Relaxed structures: SrCaPI

In SrCaPI, every P atom was replaced by As, Sb or Bi. Each began in the structure of SrCaPI, and the atoms and the lattice relaxed within its symmetry.

SrCaAsI (Pmm2), held on the lattice of SrCaPI, relaxed in PBEsol:
{"group": "Pmm2", "cell": {"a": 4.674, "b": 4.772, "c": 7.401}, "sites": [["As", "1b", 0, 0.5, 0.6985], ["Ca", "1d", 0.5, 0.5, 0.8882], ["I", "1c", 0.5, 0, 0.1685], ["Sr", "1a", 0, 0, 0.481]]}
